Relaxed structures from a DFT study of these cases:
- the reaction C6H9* + H2O → hexyne + OH* at a full inhibitor layer of 3-hexyne (bound by hexyne → C6H9* + ½ H2; 3.2 per nm²) on bare Ru(0001)
- H2O adsorbed on a full inhibitor layer of 3-hexyne (bound by hexyne → C6H9* + ½ H2; 3.2 per nm²) on bare Ru(0001)

They can include metastable forms and reference structures, such as a clean host or a free molecule. Learned potentials proposed many of the starting structures, and made any amorphous part.

A slab (C30H45Ru100), relaxed in r2SCAN+rVV10 with the first 50 atoms held:
175
Lattice="13.485 0 0 -6.7425 11.6784 0 0 0 27.5" pbc="T T F"
Ru 0 1.557 6
Ru 2.697 1.557 6
Ru 5.394 1.557 6
Ru 8.091 1.557 6
Ru 10.788 1.557 6
Ru -1.349 3.893 6
Ru 1.348 3.893 6
Ru 4.045 3.893 6
Ru 6.742 3.893 6
Ru 9.439 3.893 6
Ru -2.697 6.229 6
Ru 0 6.229 6
Ru 2.697 6.229 6
Ru 5.394 6.229 6
Ru 8.091 6.229 6
Ru -4.046 8.564 6
Ru -1.349 8.564 6
Ru 1.348 8.564 6
Ru 4.045 8.564 6
Ru 6.742 8.564 6
Ru -5.394 10.9 6
Ru -2.697 10.9 6
Ru 0 10.9 6
Ru 2.697 10.9 6
Ru 5.394 10.9 6
Ru 1.348 0.779 8.126
Ru 4.045 0.779 8.126
Ru 6.742 0.779 8.126
Ru 9.439 0.779 8.126
Ru 12.136 0.779 8.126
Ru 0 3.114 8.126
Ru 2.697 3.114 8.126
Ru 5.394 3.114 8.126
Ru 8.091 3.114 8.126
Ru 10.788 3.114 8.126
Ru -1.349 5.45 8.126
Ru 1.348 5.45 8.126
Ru 4.045 5.45 8.126
Ru 6.742 5.45 8.126
Ru 9.439 5.45 8.126
Ru -2.697 7.786 8.126
Ru 0 7.786 8.126
Ru 2.697 7.786 8.126
Ru 5.394 7.786 8.126
Ru 8.091 7.786 8.126
Ru -4.046 10.121 8.126
Ru -1.349 10.121 8.126
Ru 1.348 10.121 8.126
Ru 4.045 10.121 8.126
Ru 6.742 10.121 8.126
Ru -0.009 1.551 10.237
Ru 10.791 1.557 10.231
Ru -1.356 3.887 10.239
Ru 1.337 3.902 10.2
Ru 4.044 3.879 10.218
Ru 9.436 3.907 10.236
Ru 0 6.239 10.246
Ru 2.702 6.209 10.23
Ru -4.046 8.56 10.212
Ru -1.34 8.573 10.231
Ru 1.355 8.571 10.237
Ru 4.037 8.56 10.235
Ru -2.699 10.898 10.248
Ru 0.013 10.91 10.243
Ru 2.699 10.916 10.25
Ru 5.395 10.894 10.247
Ru 2.699 1.569 10.251
Ru 5.41 1.577 10.259
Ru 8.097 1.561 10.254
Ru 6.736 3.877 10.255
Ru -2.694 6.244 10.262
Ru 5.388 6.209 10.27
Ru 8.097 6.235 10.267
Ru 6.74 8.57 10.252
Ru -5.387 10.881 10.25
Ru 1.361 0.757 12.272
Ru 4.009 0.752 12.281
Ru 2.696 3.066 12.311
Ru 10.744 3.194 12.347
Ru 1.323 5.442 12.264
Ru -1.312 5.47 12.287
Ru 6.748 5.483 12.303
Ru 2.652 7.722 12.34
Ru -2.63 7.763 12.343
Ru -0.007 7.779 12.342
Ru 5.435 7.775 12.288
Ru -1.342 10.127 12.265
Ru 6.725 10.149 12.288
Ru 6.786 0.734 12.393
Ru 12.166 0.72 12.372
Ru 9.478 0.817 12.356
Ru 0.027 3.142 12.374
Ru 8.088 3.142 12.353
Ru 4.025 5.502 12.376
Ru 9.478 5.511 12.358
Ru 8.004 7.752 12.386
Ru -4.03 10.144 12.362
Ru 1.316 10.145 12.353
Ru 4.063 10.1 12.397
Ru 5.417 3.102 12.7
C -1.323 2.336 13.779
C -4.117 8.518 13.79
C 2.666 9.153 13.814
C 10.92 1.672 13.854
C -3.946 7.118 13.924
C 1.338 8.66 13.901
C 4.153 4.139 13.991
C 6.515 2.045 14.087
C 3.62 2.865 14.078
C 7.126 3.289 14.144
C -0.32 3.022 14.526
C 3.755 9.717 14.543
C -4.077 9.779 14.495
H 5.345 0.357 14.587
C 6.353 0.766 14.625
C 4.119 5.426 14.571
H 5.084 8.005 14.7
H 7.28 10.035 14.69
H -1.367 4.894 14.759
H 5.064 5.889 14.836
H -1.371 8.132 14.877
H 0.427 2.384 14.995
H 7.39 5.223 15.014
H 2.03 5.388 15.038
H -3.135 9.985 15.006
H 9.538 0.637 15.099
H 3.447 0.993 15.102
H -0.895 9.811 15.072
H 3.515 10.633 15.071
C 10.346 1.358 15.212
H 9.535 5.402 15.204
C -5.285 10.316 15.22
C 3.354 2.064 15.32
C -0.706 4.233 15.336
C 7.09 4.218 15.331
C 9.727 6.473 15.282
C 0.737 8.397 15.279
C 4.721 8.848 15.305
H -5.265 11.408 15.274
C 2.959 5.797 15.448
C -0.721 8.8 15.447
H 2.287 2.205 15.538
H -2.695 6.558 15.532
H 2.854 6.876 15.51
H 0.82 7.328 15.488
H 1.031 11.032 15.463
H 9.868 2.269 15.58
H 0.167 4.813 15.64
H 5.59 9.42 15.624
H 6.052 4.301 15.661
H 12.011 0.085 15.762
C 7.187 0.224 15.76
H 1.357 8.911 16.025
H 7.874 0.976 16.137
H 7.842 7.166 16.121
C 11.379 0.851 16.217
H -1.254 3.95 16.247
H 4.255 8.425 16.206
H -5.368 9.927 16.245
H 8.979 3.777 16.347
H 5.226 2.247 16.409
C 8.898 7.101 16.397
C 7.908 3.795 16.548
H 3.08 5.413 16.47
H -1.012 8.765 16.502
H 12.031 1.657 16.554
C 4.163 2.429 16.561
H -4.238 8.111 16.61
H -0.205 11.595 16.586
H 4.034 3.48 16.82
H 7.61 2.807 16.9
H 10.887 0.422 17.093
H 8.983 6.515 17.314
H 3.835 1.829 17.413
H 7.735 4.5 17.363

A slab (C30H47ORu100), relaxed in r2SCAN+rVV10 with the first 50 atoms held:
178
Lattice="13.485 0 0 -6.7425 11.6784 0 0 0 27.5" pbc="T T F"
Ru 0 1.557 6
Ru 2.697 1.557 6
Ru 5.394 1.557 6
Ru 8.091 1.557 6
Ru 10.788 1.557 6
Ru -1.349 3.893 6
Ru 1.348 3.893 6
Ru 4.045 3.893 6
Ru 6.742 3.893 6
Ru 9.439 3.893 6
Ru -2.697 6.229 6
Ru 0 6.229 6
Ru 2.697 6.229 6
Ru 5.394 6.229 6
Ru 8.091 6.229 6
Ru -4.046 8.564 6
Ru -1.349 8.564 6
Ru 1.348 8.564 6
Ru 4.045 8.564 6
Ru 6.742 8.564 6
Ru -5.394 10.9 6
Ru -2.697 10.9 6
Ru 0 10.9 6
Ru 2.697 10.9 6
Ru 5.394 10.9 6
Ru 1.348 0.779 8.126
Ru 4.045 0.779 8.126
Ru 6.742 0.779 8.126
Ru 9.439 0.779 8.126
Ru 12.136 0.779 8.126
Ru 0 3.114 8.126
Ru 2.697 3.114 8.126
Ru 5.394 3.114 8.126
Ru 8.091 3.114 8.126
Ru 10.788 3.114 8.126
Ru -1.349 5.45 8.126
Ru 1.348 5.45 8.126
Ru 4.045 5.45 8.126
Ru 6.742 5.45 8.126
Ru 9.439 5.45 8.126
Ru -2.697 7.786 8.126
Ru 0 7.786 8.126
Ru 2.697 7.786 8.126
Ru 5.394 7.786 8.126
Ru 8.091 7.786 8.126
Ru -4.046 10.121 8.126
Ru -1.349 10.121 8.126
Ru 1.348 10.121 8.126
Ru 4.045 10.121 8.126
Ru 6.742 10.121 8.126
Ru -0.008 1.556 10.236
Ru 8.095 1.56 10.247
Ru 10.787 1.552 10.228
Ru -1.352 3.886 10.233
Ru 1.339 3.901 10.201
Ru 4.042 3.879 10.218
Ru 9.435 3.906 10.228
Ru 0.001 6.238 10.248
Ru 2.704 6.215 10.233
Ru -4.045 8.561 10.22
Ru -1.341 8.573 10.242
Ru 1.358 8.569 10.235
Ru 4.038 8.561 10.233
Ru 6.744 8.573 10.247
Ru 0.009 10.908 10.239
Ru 2.695 10.915 10.243
Ru 5.396 10.894 10.239
Ru 2.699 1.568 10.256
Ru 5.406 1.575 10.258
Ru 6.738 3.876 10.252
Ru -2.698 6.237 10.257
Ru 5.389 6.21 10.264
Ru 8.103 6.238 10.273
Ru -5.389 10.876 10.26
Ru -2.709 10.892 10.26
Ru 1.353 0.755 12.292
Ru 4.022 0.757 12.281
Ru 9.47 0.814 12.348
Ru 2.703 3.078 12.316
Ru 8.093 3.145 12.347
Ru 10.747 3.156 12.326
Ru 1.327 5.444 12.263
Ru -1.314 5.463 12.283
Ru 6.746 5.482 12.298
Ru 2.658 7.736 12.347
Ru 0.002 7.78 12.343
Ru 5.443 7.777 12.285
Ru -1.341 10.13 12.269
Ru 1.318 10.139 12.348
Ru 6.714 10.115 12.278
Ru 6.76 0.73 12.383
Ru 12.122 0.735 12.364
Ru 0.015 3.162 12.361
Ru 4.023 5.509 12.366
Ru 9.458 5.515 12.363
Ru 8.023 7.747 12.375
Ru -2.567 7.751 12.359
Ru -4.053 10.13 12.417
Ru 4.068 10.102 12.393
Ru 5.425 3.111 12.684
C -1.323 2.325 13.785
C -3.92 8.462 13.755
C 2.677 9.181 13.846
C 10.906 1.687 13.882
C -3.986 7.044 13.899
C 1.371 8.682 13.921
C 4.144 4.141 13.962
C 6.529 2.044 14.066
C 3.647 2.854 14.085
C 7.127 3.29 14.135
H 0.22 0.219 14.499
O 1.142 0.536 14.507
C -0.36 3.1 14.506
C 3.785 9.76 14.535
H -5.047 11.401 14.464
H 5.23 0.459 14.563
C 6.277 0.757 14.564
C 4.051 5.424 14.55
C -3.925 9.625 14.609
H -1.549 4.891 14.659
H 5.144 8.071 14.694
H 1.959 5.211 14.95
H 4.963 5.918 14.867
H 0.447 2.554 14.983
H 7.373 5.235 14.971
H -2.935 9.931 14.956
H 3.558 10.694 15.037
H 9.475 0.772 15.195
H 3.447 1.059 15.249
H 9.726 5.357 15.189
H 0.332 7.345 15.223
C 0.624 8.4 15.221
H -0.32 8.953 15.169
H 1.166 11.189 15.231
C 10.324 1.451 15.257
C 7.077 4.236 15.308
C -0.844 4.305 15.265
C 9.635 6.441 15.285
H 2.62 6.798 15.337
C 4.749 8.897 15.303
H 7.527 9.425 15.3
C 3.405 2.144 15.388
C 2.828 5.734 15.364
H -1.755 6.916 15.465
C 7.085 0.09 15.647
H 2.355 2.339 15.633
H 9.902 2.405 15.58
H 6.038 4.319 15.626
H -0.023 4.961 15.557
H 5.601 9.487 15.64
C -4.969 9.629 15.715
H 8.706 6.624 15.838
H 11.856 0.065 15.933
C -2.658 6.978 16.071
H -1.384 4.019 16.181
H 4.279 8.453 16.191
H -0.288 11.078 16.211
C 11.332 0.954 16.291
H 8.966 3.838 16.339
H -5.004 10.567 16.274
H 7.503 0.814 16.351
H 5.317 2.285 16.419
H 2.939 5.43 16.414
H -2.792 8.023 16.351
H -4.756 8.838 16.444
H 12.084 1.713 16.509
C 7.895 3.84 16.534
C 1.337 8.724 16.536
H 1.772 9.721 16.536
C 4.272 2.55 16.575
H 4.218 3.623 16.76
H 2.134 8.016 16.756
H 7.613 2.849 16.894
H -2.508 6.395 16.983
H 10.828 0.693 17.225
H 7.709 4.553 17.341
H 0.617 8.67 17.356
H 3.925 2.038 17.475

A slab (C30H47ORu100), relaxed in r2SCAN+rVV10 with the first 50 atoms held:
178
Lattice="13.485 0 0 -6.7425 11.6784 0 0 0 27.5" pbc="T T F"
Ru 0 1.557 6
Ru 2.697 1.557 6
Ru 5.394 1.557 6
Ru 8.091 1.557 6
Ru 10.788 1.557 6
Ru -1.349 3.893 6
Ru 1.348 3.893 6
Ru 4.045 3.893 6
Ru 6.742 3.893 6
Ru 9.439 3.893 6
Ru -2.697 6.229 6
Ru 0 6.229 6
Ru 2.697 6.229 6
Ru 5.394 6.229 6
Ru 8.091 6.229 6
Ru -4.046 8.564 6
Ru -1.349 8.564 6
Ru 1.348 8.564 6
Ru 4.045 8.564 6
Ru 6.742 8.564 6
Ru -5.394 10.9 6
Ru -2.697 10.9 6
Ru 0 10.9 6
Ru 2.697 10.9 6
Ru 5.394 10.9 6
Ru 1.348 0.779 8.126
Ru 4.045 0.779 8.126
Ru 6.742 0.779 8.126
Ru 9.439 0.779 8.126
Ru 12.136 0.779 8.126
Ru 0 3.114 8.126
Ru 2.697 3.114 8.126
Ru 5.394 3.114 8.126
Ru 8.091 3.114 8.126
Ru 10.788 3.114 8.126
Ru -1.349 5.45 8.126
Ru 1.348 5.45 8.126
Ru 4.045 5.45 8.126
Ru 6.742 5.45 8.126
Ru 9.439 5.45 8.126
Ru -2.697 7.786 8.126
Ru 0 7.786 8.126
Ru 2.697 7.786 8.126
Ru 5.394 7.786 8.126
Ru 8.091 7.786 8.126
Ru -4.046 10.121 8.126
Ru -1.349 10.121 8.126
Ru 1.348 10.121 8.126
Ru 4.045 10.121 8.126
Ru 6.742 10.121 8.126
Ru -0.008 1.555 10.239
Ru 8.097 1.564 10.246
Ru 10.788 1.552 10.228
Ru -1.351 3.887 10.233
Ru 1.344 3.899 10.205
Ru 4.04 3.875 10.223
Ru 9.434 3.907 10.226
Ru 0 6.237 10.247
Ru 2.701 6.216 10.232
Ru -4.044 8.561 10.22
Ru -1.342 8.572 10.242
Ru 1.359 8.568 10.234
Ru 4.038 8.561 10.232
Ru 6.743 8.574 10.246
Ru 0.009 10.905 10.232
Ru 2.695 10.916 10.242
Ru 5.397 10.894 10.239
Ru 2.699 1.571 10.262
Ru 5.405 1.575 10.253
Ru 6.737 3.875 10.254
Ru -2.699 6.237 10.257
Ru 5.388 6.21 10.262
Ru 8.102 6.238 10.272
Ru -5.388 10.877 10.261
Ru -2.71 10.891 10.258
Ru 1.357 0.757 12.296
Ru 4.025 0.755 12.28
Ru 9.471 0.816 12.349
Ru 2.704 3.076 12.341
Ru 10.744 3.16 12.322
Ru 1.327 5.444 12.264
Ru -1.313 5.463 12.283
Ru 6.748 5.483 12.295
Ru 2.661 7.736 12.347
Ru 0.004 7.778 12.342
Ru 5.446 7.778 12.283
Ru -1.34 10.128 12.265
Ru 1.315 10.138 12.343
Ru 6.713 10.12 12.282
Ru 6.767 0.727 12.369
Ru 12.124 0.732 12.367
Ru 8.087 3.149 12.359
Ru 0.016 3.159 12.356
Ru 4.028 5.515 12.361
Ru 9.455 5.511 12.364
Ru -2.567 7.749 12.36
Ru 8.022 7.749 12.373
Ru -4.052 10.129 12.418
Ru 4.064 10.105 12.392
Ru 5.421 3.116 12.685
C -1.341 2.327 13.776
C -3.922 8.459 13.756
C 2.668 9.195 13.844
C 10.888 1.685 13.876
C -3.996 7.041 13.894
C 1.369 8.676 13.916
C 4.17 4.19 13.981
C 6.521 2.007 14.05
C 3.663 2.909 14.116
C 7.103 3.258 14.153
H 0.275 0.273 14.549
H 5.239 0.393 14.521
O 1.203 0.569 14.521
C 6.28 0.715 14.542
C -0.367 3.085 14.494
C 4.17 5.491 14.538
C 3.763 9.797 14.534
H -5.009 11.418 14.461
C -3.934 9.62 14.611
H -1.53 4.887 14.679
H 5.129 5.933 14.786
H 5.123 8.117 14.758
H 0.435 2.519 14.951
H -2.948 9.926 14.969
H 3.517 10.737 15.016
H 7.225 5.179 15.081
H 2.112 5.405 15.144
H 9.452 0.805 15.208
H 9.695 5.337 15.163
H 2.847 7.003 15.231
H 0.328 7.326 15.202
C 0.616 8.382 15.211
H -0.33 8.93 15.154
H 1.151 11.131 15.223
H 3.297 1.13 15.253
C 10.312 1.471 15.258
C -0.804 4.301 15.26
C 9.604 6.421 15.273
C 4.741 8.974 15.328
H 7.51 9.424 15.271
C 3.627 2.155 15.421
C 7.017 4.143 15.373
C 3.028 5.947 15.397
H 0.039 4.953 15.501
H -1.788 6.889 15.496
C 7.083 0.054 15.632
H 9.908 2.435 15.571
H 5.6 9.583 15.611
H 5.98 4.129 15.722
C -4.992 9.621 15.703
H 4.648 2.088 15.81
H 8.665 6.595 15.812
H 11.841 0.082 15.933
H 1.777 3.079 16.13
C -2.703 6.948 16.086
H -1.3 4.034 16.205
H -0.298 11.065 16.214
H 7.517 0.784 16.319
C 11.318 0.972 16.292
H 8.959 3.863 16.339
H 4.291 8.587 16.253
H -5.032 10.555 16.267
H -2.839 7.991 16.37
H -4.794 8.824 16.43
H 12.071 1.729 16.513
C 2.761 2.802 16.502
H 3.236 5.802 16.464
C 1.311 8.697 16.538
H 1.778 9.681 16.539
C 7.898 3.768 16.561
H 2.078 7.966 16.784
H 7.708 2.745 16.89
H 3.235 3.701 16.892
H -2.57 6.358 16.996
H 10.813 0.71 17.225
H 2.627 2.104 17.332
H 0.571 8.677 17.342
H 7.677 4.435 17.399

A slab (C30H45Ru100), relaxed in r2SCAN+rVV10 with the first 50 atoms held:
175
Lattice="13.485 0 0 -6.7425 11.6784 0 0 0 27.5" pbc="T T F"
Ru 0 1.557 6
Ru 2.697 1.557 6
Ru 5.394 1.557 6
Ru 8.091 1.557 6
Ru 10.788 1.557 6
Ru -1.349 3.893 6
Ru 1.348 3.893 6
Ru 4.045 3.893 6
Ru 6.742 3.893 6
Ru 9.439 3.893 6
Ru -2.697 6.229 6
Ru 0 6.229 6
Ru 2.697 6.229 6
Ru 5.394 6.229 6
Ru 8.091 6.229 6
Ru -4.046 8.564 6
Ru -1.349 8.564 6
Ru 1.348 8.564 6
Ru 4.045 8.564 6
Ru 6.742 8.564 6
Ru -5.394 10.9 6
Ru -2.697 10.9 6
Ru 0 10.9 6
Ru 2.697 10.9 6
Ru 5.394 10.9 6
Ru 1.348 0.779 8.126
Ru 4.045 0.779 8.126
Ru 6.742 0.779 8.126
Ru 9.439 0.779 8.126
Ru 12.136 0.779 8.126
Ru 0 3.114 8.126
Ru 2.697 3.114 8.126
Ru 5.394 3.114 8.126
Ru 8.091 3.114 8.126
Ru 10.788 3.114 8.126
Ru -1.349 5.45 8.126
Ru 1.348 5.45 8.126
Ru 4.045 5.45 8.126
Ru 6.742 5.45 8.126
Ru 9.439 5.45 8.126
Ru -2.697 7.786 8.126
Ru 0 7.786 8.126
Ru 2.697 7.786 8.126
Ru 5.394 7.786 8.126
Ru 8.091 7.786 8.126
Ru -4.046 10.121 8.126
Ru -1.349 10.121 8.126
Ru 1.348 10.121 8.126
Ru 4.045 10.121 8.126
Ru 6.742 10.121 8.126
Ru -0.009 1.552 10.238
Ru 10.791 1.558 10.233
Ru -1.357 3.887 10.238
Ru 1.336 3.902 10.199
Ru 4.043 3.877 10.218
Ru 9.436 3.907 10.236
Ru 0 6.24 10.246
Ru 2.702 6.208 10.23
Ru -4.047 8.559 10.213
Ru -1.341 8.573 10.23
Ru 1.355 8.571 10.237
Ru 4.037 8.56 10.236
Ru -2.699 10.898 10.248
Ru 0.013 10.911 10.244
Ru 2.699 10.916 10.249
Ru 5.394 10.893 10.246
Ru 2.698 1.569 10.251
Ru 5.41 1.576 10.26
Ru 8.098 1.561 10.254
Ru 6.736 3.877 10.254
Ru -2.695 6.244 10.263
Ru 5.388 6.209 10.268
Ru 8.096 6.235 10.266
Ru 6.74 8.571 10.252
Ru -5.387 10.881 10.251
Ru 1.362 0.756 12.272
Ru 4.006 0.753 12.283
Ru 2.696 3.067 12.311
Ru 10.744 3.197 12.35
Ru 1.321 5.443 12.264
Ru -1.313 5.469 12.287
Ru 6.746 5.483 12.303
Ru 2.65 7.722 12.34
Ru -2.632 7.763 12.342
Ru -0.008 7.78 12.342
Ru 5.434 7.774 12.288
Ru -1.343 10.128 12.265
Ru 6.724 10.148 12.288
Ru 6.79 0.733 12.394
Ru 12.167 0.718 12.371
Ru 9.477 0.816 12.358
Ru 0.028 3.141 12.374
Ru 8.089 3.142 12.353
Ru 4.025 5.503 12.375
Ru 9.479 5.51 12.357
Ru 8.004 7.752 12.386
Ru -4.03 10.144 12.363
Ru 1.316 10.145 12.353
Ru 4.064 10.097 12.398
Ru 5.417 3.099 12.698
C -1.324 2.336 13.776
C -4.122 8.515 13.792
C 2.663 9.149 13.814
C 10.92 1.671 13.851
C -3.941 7.116 13.924
C 1.333 8.66 13.901
C 4.134 4.127 13.981
C 6.522 2.052 14.085
C 3.627 2.842 14.072
C 7.123 3.301 14.141
C -0.312 3.006 14.527
C 3.754 9.709 14.544
C -4.083 9.777 14.496
H 5.355 0.365 14.587
C 6.364 0.773 14.625
C 4.084 5.414 14.564
H 5.078 7.992 14.698
H 7.273 10.035 14.687
H -1.229 4.953 14.76
H 5.023 5.876 14.854
H -1.383 8.155 14.88
H 0.426 2.351 14.989
H 7.387 5.237 15.008
H 1.977 5.424 14.957
H -3.142 9.982 15.009
H 9.537 0.63 15.09
H 3.45 0.978 15.113
H -0.891 9.831 15.058
H 3.518 10.625 15.073
C 10.344 1.352 15.207
H 9.539 5.398 15.202
C -5.293 10.313 15.22
C 3.359 2.051 15.321
C 7.083 4.233 15.326
C 9.741 6.468 15.279
C 0.727 8.403 15.277
C 4.715 8.833 15.305
H -5.27 11.405 15.276
C -0.679 4.211 15.355
C 2.905 5.777 15.42
C -0.727 8.821 15.444
H 2.292 2.197 15.535
H -2.676 6.541 15.516
H 2.835 6.855 15.536
H 0.799 7.333 15.489
H 1.033 11.039 15.48
H 9.865 2.262 15.577
H 5.585 9.402 15.631
H 6.045 4.318 15.653
H 12.01 0.079 15.754
C 7.192 0.237 15.767
H 0.207 4.7 15.763
H 1.352 8.912 16.024
H 7.882 0.989 16.141
H 7.871 7.164 16.146
C 11.375 0.842 16.212
H -1.33 3.937 16.199
H 4.244 8.407 16.202
H -5.377 9.922 16.244
H 8.968 3.773 16.342
H 5.231 2.237 16.41
H 2.973 5.333 16.423
C 8.932 7.1 16.405
C 7.898 3.808 16.546
H -1.017 8.8 16.498
H 12.025 1.647 16.555
C 4.169 2.426 16.558
H -4.201 8.112 16.608
H -0.204 11.618 16.593
H 4.046 3.481 16.804
H 7.586 2.827 16.905
H 10.882 0.407 17.085
H 9.032 6.518 17.323
H 3.835 1.839 17.416
H 7.736 4.522 17.355

A slab (C30H45Ru100), relaxed in r2SCAN+rVV10 with the first 50 atoms held:
175
Lattice="13.485 0 0 -6.7425 11.6784 0 0 0 27.5" pbc="T T F"
Ru 0 1.557 6
Ru 2.697 1.557 6
Ru 5.394 1.557 6
Ru 8.091 1.557 6
Ru 10.788 1.557 6
Ru -1.349 3.893 6
Ru 1.348 3.893 6
Ru 4.045 3.893 6
Ru 6.742 3.893 6
Ru 9.439 3.893 6
Ru -2.697 6.229 6
Ru 0 6.229 6
Ru 2.697 6.229 6
Ru 5.394 6.229 6
Ru 8.091 6.229 6
Ru -4.046 8.564 6
Ru -1.349 8.564 6
Ru 1.348 8.564 6
Ru 4.045 8.564 6
Ru 6.742 8.564 6
Ru -5.394 10.9 6
Ru -2.697 10.9 6
Ru 0 10.9 6
Ru 2.697 10.9 6
Ru 5.394 10.9 6
Ru 1.348 0.779 8.126
Ru 4.045 0.779 8.126
Ru 6.742 0.779 8.126
Ru 9.439 0.779 8.126
Ru 12.136 0.779 8.126
Ru 0 3.114 8.126
Ru 2.697 3.114 8.126
Ru 5.394 3.114 8.126
Ru 8.091 3.114 8.126
Ru 10.788 3.114 8.126
Ru -1.349 5.45 8.126
Ru 1.348 5.45 8.126
Ru 4.045 5.45 8.126
Ru 6.742 5.45 8.126
Ru 9.439 5.45 8.126
Ru -2.697 7.786 8.126
Ru 0 7.786 8.126
Ru 2.697 7.786 8.126
Ru 5.394 7.786 8.126
Ru 8.091 7.786 8.126
Ru -4.046 10.121 8.126
Ru -1.349 10.121 8.126
Ru 1.348 10.121 8.126
Ru 4.045 10.121 8.126
Ru 6.742 10.121 8.126
Ru -0.009 1.553 10.24
Ru 8.098 1.561 10.249
Ru 10.79 1.557 10.23
Ru -1.356 3.886 10.241
Ru 1.334 3.903 10.202
Ru 4.043 3.88 10.215
Ru 9.437 3.909 10.234
Ru 2.704 6.211 10.232
Ru -4.046 8.558 10.214
Ru -1.342 8.572 10.24
Ru 1.358 8.571 10.236
Ru 4.037 8.561 10.234
Ru 6.741 8.572 10.245
Ru -5.39 10.884 10.248
Ru 0.016 10.906 10.241
Ru 2.699 10.915 10.245
Ru 5.395 10.893 10.244
Ru 2.695 1.567 10.25
Ru 5.409 1.576 10.255
Ru 6.737 3.877 10.255
Ru -2.696 6.242 10.264
Ru 0 6.24 10.252
Ru 5.388 6.21 10.27
Ru 8.098 6.237 10.271
Ru -2.7 10.894 10.25
Ru 1.357 0.751 12.276
Ru 4.007 0.759 12.281
Ru 2.691 3.064 12.307
Ru 10.742 3.178 12.345
Ru 1.321 5.442 12.266
Ru -1.315 5.463 12.291
Ru 6.748 5.482 12.304
Ru 2.65 7.729 12.345
Ru -0.004 7.783 12.342
Ru 5.439 7.775 12.288
Ru -1.338 10.13 12.266
Ru 6.733 10.149 12.286
Ru 6.775 0.729 12.38
Ru 12.163 0.72 12.373
Ru 9.473 0.809 12.353
Ru 0.02 3.142 12.383
Ru 8.091 3.142 12.351
Ru 4.021 5.495 12.37
Ru 9.466 5.517 12.367
Ru -2.594 7.757 12.367
Ru 8.019 7.754 12.373
Ru 1.328 10.14 12.352
Ru 4.075 10.095 12.392
Ru -4.036 10.15 12.362
Ru 5.422 3.102 12.681
C 12.142 2.319 13.785
C -4.014 8.515 13.757
C 10.901 1.651 13.86
C -3.995 7.102 13.914
C 1.392 8.705 13.928
C 2.719 9.139 13.854
C 4.131 4.098 13.966
C 6.514 2.036 14.068
C 3.622 2.812 14.062
C 7.112 3.283 14.135
C -0.357 3.029 14.536
C 3.857 9.67 14.531
C -3.967 9.758 14.491
H 5.258 0.407 14.552
C 6.291 0.75 14.575
C 4.029 5.38 14.555
H 5.238 7.974 14.563
H -1.469 4.864 14.743
H 7.412 9.963 14.843
H 1.943 5.126 14.942
H 4.936 5.873 14.884
H -2.99 9.989 14.924
H 0.398 2.409 15.018
H 7.329 5.23 14.977
H 9.54 0.574 15.104
H 3.404 0.97 15.14
H 3.669 10.58 15.09
C 10.323 1.323 15.217
H 9.701 5.43 15.23
H 0.314 7.376 15.212
C 0.637 8.422 15.224
C 4.824 8.751 15.23
H -0.29 9.003 15.186
C 3.341 2.048 15.325
C -0.79 4.233 15.332
C 7.07 4.219 15.314
C 9.589 6.513 15.306
H 2.557 6.737 15.303
H 1.089 11.09 15.267
C 2.794 5.68 15.354
C -5.129 10.17 15.357
H 2.278 2.226 15.536
H 9.811 2.217 15.577
H 0.054 4.849 15.645
H -1.81 7.003 15.564
H 5.669 9.31 15.629
H -5.106 11.24 15.579
C 7.11 0.12 15.671
H 6.039 4.271 15.672
H 12.031 0.112 15.793
H 8.639 6.697 15.824
C -2.743 7.087 16.123
H 4.346 8.218 16.063
H 7.66 0.866 16.247
C 11.364 0.857 16.235
H 9.003 3.801 16.238
H -1.34 3.938 16.239
H -2.902 8.143 16.349
H -5.138 9.624 16.313
H 5.215 2.2 16.418
H 2.904 5.401 16.411
H -0.281 11.249 16.359
C 7.947 3.833 16.501
C 1.369 8.708 16.537
H 11.982 1.687 16.576
C 4.159 2.432 16.555
H 1.798 9.708 16.561
H 2.176 8.001 16.722
H 4.072 3.498 16.767
H 7.664 2.857 16.898
H 10.877 0.414 17.108
H -2.636 6.546 17.066
H 7.827 4.567 17.301
H 3.803 1.886 17.431
H 0.662 8.624 17.367
